Relaxed structures from a DFT study of one Cr atom on free-standing monolayer 1H-WSe2 with a vacancy of one W and three of its Se neighbours (cut from the upper face)

They can include metastable forms and reference structures, such as a clean host or a free molecule. Learned potentials proposed many of the starting structures, and made any amorphous part.

A slab (CrSe51W26), relaxed in r2SCAN+rVV10:
78
Lattice="14.8463 8.5715 0 -14.8463 8.5715 0 0 0 17" pbc="T T F"
Se 0.082 1.887 6.699
Se -3.257 1.89 6.826
Se -1.641 4.752 6.83
Se 1.701 4.75 6.838
Se 9.913 7.624 6.833
Se -3.258 13.304 6.848
Se -4.94 4.74 6.935
Se 4.961 4.737 6.903
Se -3.294 7.607 6.916
Se 0.023 7.631 6.894
Se 3.327 7.63 6.916
Se 6.617 7.629 6.918
Se -11.561 10.381 6.912
Se -8.251 10.447 6.928
Se -4.936 10.456 6.923
Se -1.615 10.489 6.916
Se 1.675 10.505 6.924
Se 8.279 10.489 6.943
Se -6.585 13.317 6.902
Se 0.086 13.411 6.931
Se -1.459 16.215 6.94
Se -8.261 4.777 6.982
Se -9.991 7.608 6.974
Se -6.615 7.599 6.956
Se 4.963 10.51 6.951
Se 3.279 13.431 6.972
Cr -14.549 8.676 8.317
W -1.528 2.811 8.411
W 11.608 8.503 8.433
W 1.598 2.84 8.459
W 0.03 5.671 8.507
W -4.891 14.295 8.525
W -1.678 14.31 8.483
W -4.862 2.819 8.578
W -6.577 5.697 8.623
W -3.26 5.679 8.565
W 3.311 5.697 8.558
W 6.611 5.708 8.565
W -11.665 8.517 8.646
W -8.274 8.565 8.616
W -4.935 8.555 8.595
W -1.633 8.565 8.567
W 1.667 8.579 8.575
W 4.97 8.578 8.592
W 8.303 8.558 8.571
W -9.907 11.409 8.578
W -6.589 11.415 8.579
W -3.277 11.442 8.573
W 6.625 11.428 8.621
W 0.024 11.457 8.583
W 3.296 11.462 8.611
W 1.658 14.416 8.646
W -9.923 5.738 8.655
Se -3.046 1.764 10.135
Se 3.196 1.908 10.21
Se -1.563 4.638 10.161
Se 1.624 4.684 10.183
Se 4.956 4.752 10.231
Se -3.262 7.586 10.238
Se 0.017 7.571 10.206
Se 3.307 7.601 10.236
Se 6.641 7.612 10.236
Se 10.027 7.61 10.19
Se -4.926 10.481 10.243
Se -1.628 10.479 10.234
Se -6.552 13.349 10.209
Se -3.262 13.39 10.214
Se -0.053 13.435 10.223
Se -4.88 4.717 10.254
Se -8.234 4.759 10.294
Se -6.591 7.617 10.271
Se -9.96 7.661 10.301
Se -8.255 10.484 10.254
Se 1.648 10.485 10.255
Se 4.957 10.478 10.269
Se 8.327 10.453 10.25
Se 3.24 13.37 10.297
Se 1.406 16.324 10.272

A slab (CrSe51W26, net moment 4 μB), relaxed in r2SCAN+rVV10:
78
Lattice="14.8463 8.5715 0 -14.8463 8.5715 0 0 0 17" pbc="T T F"
Cr -1.464 0.852 6.01
Se -3.308 1.91 7.501
Se -1.658 4.802 7.517
Se 1.688 4.792 7.535
Se 9.859 7.606 7.517
Se -3.305 13.285 7.536
Se 4.942 4.746 7.614
Se -4.964 4.756 7.636
Se -9.94 7.598 7.637
Se -6.613 7.603 7.642
Se -3.312 7.623 7.613
Se 0.008 7.646 7.601
Se 3.312 7.64 7.617
Se 6.588 7.627 7.613
Se -11.553 10.399 7.601
Se -8.261 10.456 7.623
Se -4.961 10.454 7.617
Se -1.639 10.49 7.614
Se 1.66 10.497 7.623
Se 4.955 10.497 7.641
Se 8.246 10.492 7.636
Se -6.617 13.313 7.602
Se 0.064 13.377 7.6
Se 3.296 13.38 7.637
Se -8.267 4.773 7.673
Se 0.085 1.669 7.906
Se -1.402 16.236 7.909
W -1.616 2.918 9.121
W 11.511 8.512 9.121
W 1.669 2.95 9.186
W 0.01 5.695 9.223
W -1.719 14.221 9.186
W -4.927 14.287 9.223
W -4.904 2.831 9.272
W -9.935 5.736 9.327
W -6.593 5.71 9.317
W -3.277 5.705 9.267
W 3.288 5.723 9.271
W 6.591 5.716 9.268
W -11.555 8.55 9.322
W -8.265 8.56 9.299
W -4.954 8.562 9.295
W -1.655 8.577 9.268
W 1.657 8.585 9.279
W 4.954 8.58 9.295
W 8.267 8.556 9.267
W -9.919 11.411 9.277
W -6.607 11.415 9.279
W -3.312 11.433 9.272
W 3.3 11.448 9.299
W 6.605 11.426 9.317
W 0.004 11.455 9.278
W 1.663 14.303 9.321
Se -13.654 7.883 10.309
Se -3.071 1.773 10.832
Se 3.183 1.926 10.928
Se -4.905 4.724 10.948
Se -1.597 4.697 10.891
Se 1.613 4.755 10.923
Se 4.941 4.755 10.934
Se 8.266 4.775 10.911
Se -3.285 7.602 10.942
Se -0.002 7.597 10.911
Se 3.296 7.619 10.948
Se 6.619 7.615 10.943
Se 9.979 7.606 10.891
Se -8.268 10.482 10.95
Se -4.95 10.478 10.948
Se -1.648 10.486 10.934
Se 1.634 10.49 10.95
Se 8.302 10.457 10.948
Se -3.312 13.368 10.923
Se -0.076 13.422 10.929
Se -8.254 4.765 10.981
Se -6.601 7.619 10.973
Se -9.945 7.661 10.99
Se 4.947 10.478 10.973
Se 3.239 13.353 10.989

A slab (CrSe51W26), relaxed in r2SCAN+rVV10:
78
Lattice="14.8463 8.5715 0 -14.8463 8.5715 0 0 0 17" pbc="T T F"
Se 0.052 1.817 6.764
Se -3.309 1.91 6.751
Se -1.668 4.795 6.764
Se 1.666 4.752 6.813
Se 9.859 7.619 6.764
Se -3.283 13.323 6.812
Se -1.55 16.19 6.76
Se 4.936 4.748 6.868
Se -8.277 4.779 6.932
Se -4.969 4.751 6.888
Se 8.228 4.751 6.853
Se -9.949 7.613 6.899
Se -6.615 7.611 6.903
Se -3.316 7.627 6.871
Se 0 7.641 6.853
Se 3.298 7.626 6.878
Se 6.583 7.629 6.871
Se -11.58 10.415 6.854
Se -8.267 10.465 6.885
Se -4.956 10.474 6.878
Se -1.644 10.494 6.868
Se 1.65 10.498 6.885
Se 4.947 10.495 6.903
Se 8.247 10.499 6.888
Se 0.036 13.393 6.853
Se 3.278 13.381 6.899
W -1.575 2.859 8.351
W 1.576 2.85 8.433
W 11.583 8.506 8.35
W -1.68 14.354 8.431
W -4.89 2.823 8.521
W 4.912 2.849 8.534
W -3.288 5.696 8.514
W -0.01 5.687 8.472
W 3.278 5.7 8.527
W 6.59 5.716 8.525
W 9.916 5.737 8.471
W -1.655 8.578 8.525
W 1.644 8.579 8.536
W 8.268 8.571 8.514
W -6.608 11.43 8.536
W -3.297 11.453 8.526
W -0.012 11.464 8.533
W -9.95 5.745 8.588
W -6.598 5.711 8.574
W -11.558 8.59 8.576
W -8.273 8.566 8.558
W -4.953 8.575 8.552
W 4.943 8.574 8.552
Cr 14.32 8.87 8.557
W 6.601 11.429 8.574
W 3.291 11.453 8.558
W 1.627 14.287 8.575
Se -13.54 7.818 9.795
Se -3.038 1.754 10.081
Se -1.606 4.662 10.121
Se 10.006 7.631 10.121
Se 3.167 1.939 10.187
Se -4.905 4.72 10.201
Se 1.58 4.7 10.154
Se -8.263 4.77 10.237
Se 4.934 4.758 10.194
Se 8.272 4.789 10.168
Se -6.601 7.627 10.227
Se -3.287 7.598 10.194
Se -0.011 7.585 10.169
Se 3.281 7.602 10.203
Se 6.622 7.619 10.194
Se -9.951 7.673 10.249
Se -8.275 10.492 10.205
Se -4.943 10.501 10.202
Se -1.653 10.491 10.193
Se 1.623 10.492 10.205
Se 4.94 10.475 10.227
Se 8.306 10.459 10.201
Se -3.279 13.425 10.152
Se -0.096 13.431 10.186
Se 3.225 13.353 10.249

A slab (CrSe51W26, net moment 2 μB), relaxed in r2SCAN+rVV10:
78
Lattice="14.8463 8.5715 0 -14.8463 8.5715 0 0 0 17" pbc="T T F"
Se -0.001 1.887 6.708
Se -13.214 7.629 6.708
Se 13.21 7.628 6.707
Se -3.283 1.895 6.854
Se 3.281 1.895 6.854
Se -1.666 4.774 6.876
Se 1.664 4.774 6.875
Se -9.881 7.627 6.875
Se 9.879 7.627 6.876
Se -3.303 13.315 6.876
Se 3.301 13.315 6.876
Se -0.001 13.354 6.854
Se -8.224 4.748 6.954
Se -4.937 4.742 6.968
Se 4.935 4.742 6.968
Se 8.222 4.748 6.954
Se -6.592 7.614 6.975
Se -3.299 7.628 6.975
Se -0.001 7.648 6.954
Se 3.297 7.629 6.975
Se 6.59 7.614 6.975
Se -8.272 10.476 6.967
Se -4.958 10.473 6.975
Se -1.64 10.497 6.968
Se 1.637 10.497 6.968
Se 4.956 10.473 6.975
Se 8.27 10.476 6.968
Cr -0.002 0 8.24
W -1.536 2.813 8.441
W 1.534 2.813 8.44
W -11.644 8.495 8.44
W 11.642 8.495 8.44
W -1.67 14.408 8.44
W 1.667 14.408 8.44
W -4.882 2.818 8.609
W 4.88 2.818 8.609
W -9.926 5.731 8.558
W -6.588 5.701 8.632
W -3.28 5.692 8.612
W -0.001 5.683 8.558
W 3.277 5.692 8.612
W 6.586 5.702 8.632
W 9.924 5.731 8.558
W -8.279 8.565 8.612
W -4.95 8.572 8.644
W -1.645 8.588 8.632
W 1.643 8.588 8.632
W 4.948 8.572 8.644
W 8.277 8.565 8.612
W -6.617 11.426 8.632
W 6.614 11.426 8.632
W -3.291 11.458 8.612
W -0.001 11.508 8.609
W 3.289 11.458 8.612
Se -3.041 1.755 10.155
Se 3.039 1.755 10.154
Se -1.588 4.64 10.205
Se 1.586 4.639 10.204
Se -10.036 7.627 10.204
Se 10.034 7.627 10.205
Se -3.225 13.449 10.204
Se 3.223 13.45 10.204
Se -0.001 13.633 10.155
Se -4.911 4.72 10.283
Se 4.908 4.721 10.283
Se -8.283 4.782 10.268
Se 8.281 4.782 10.268
Se -6.624 7.614 10.293
Se -3.284 7.601 10.293
Se -0.001 7.58 10.268
Se 3.281 7.601 10.293
Se 6.622 7.614 10.293
Se -8.305 10.464 10.283
Se -4.942 10.501 10.293
Se -1.634 10.532 10.283
Se 1.632 10.532 10.283
Se 4.94 10.501 10.293
Se 8.303 10.464 10.283

A slab (CrSe51W26), relaxed in r2SCAN+rVV10:
78
Lattice="14.8463 8.5715 0 -14.8463 8.5715 0 0 0 17" pbc="T T F"
Se 0.038 1.826 6.724
Se -1.562 16.197 6.725
Se -3.3 1.905 6.772
Se 1.662 4.74 6.822
Se -1.668 4.77 6.785
Se 9.882 7.631 6.785
Se -3.274 13.333 6.822
Se 4.927 4.742 6.873
Se -8.282 4.781 6.949
Se -4.968 4.752 6.896
Se 8.227 4.753 6.857
Se -9.979 7.604 6.921
Se -6.629 7.61 6.916
Se -3.317 7.623 6.879
Se -0.003 7.642 6.858
Se 3.296 7.628 6.883
Se 6.586 7.632 6.879
Se -11.607 10.381 6.891
Se -8.281 10.46 6.896
Se -4.959 10.475 6.883
Se -1.643 10.505 6.873
Se 1.647 10.513 6.896
Se 4.941 10.506 6.916
Se 8.247 10.498 6.896
Se 0.052 13.432 6.891
Se 3.272 13.411 6.921
W -1.559 2.823 8.37
W 11.623 8.509 8.37
W -1.69 14.391 8.45
Cr -0.35 0.203 8.471
W -4.896 2.826 8.533
W 1.538 2.839 8.45
W 4.901 2.846 8.546
W -3.288 5.691 8.523
W -0.01 5.685 8.476
W 3.277 5.699 8.53
W 6.585 5.713 8.529
W 9.917 5.738 8.475
W -1.656 8.583 8.529
W 1.641 8.582 8.541
W 8.274 8.573 8.523
W -6.612 11.431 8.541
W -3.296 11.455 8.53
W -0.015 11.475 8.546
W -9.949 5.744 8.614
W -6.596 5.709 8.586
W -11.603 8.531 8.616
W -8.29 8.566 8.573
W -4.958 8.575 8.557
W 4.941 8.577 8.557
W 6.604 11.429 8.586
W 3.283 11.467 8.573
W 1.657 14.353 8.617
Se -13.526 7.808 9.993
Se -3.061 1.767 10.09
Se -1.599 4.648 10.127
Se 10.021 7.632 10.127
Se 3.157 1.923 10.183
Se -4.903 4.722 10.214
Se 1.576 4.697 10.156
Se 4.928 4.759 10.2
Se 8.27 4.79 10.172
Se -6.605 7.628 10.234
Se -3.287 7.599 10.197
Se -0.014 7.585 10.172
Se 3.278 7.605 10.205
Se 6.622 7.618 10.197
Se -8.28 10.495 10.212
Se -4.947 10.501 10.205
Se -1.657 10.495 10.2
Se 1.618 10.494 10.212
Se 4.937 10.477 10.234
Se 8.305 10.457 10.214
Se -3.28 13.43 10.156
Se -0.087 13.446 10.183
Se -8.256 4.766 10.254
Se -9.955 7.666 10.276
Se 3.231 13.359 10.276
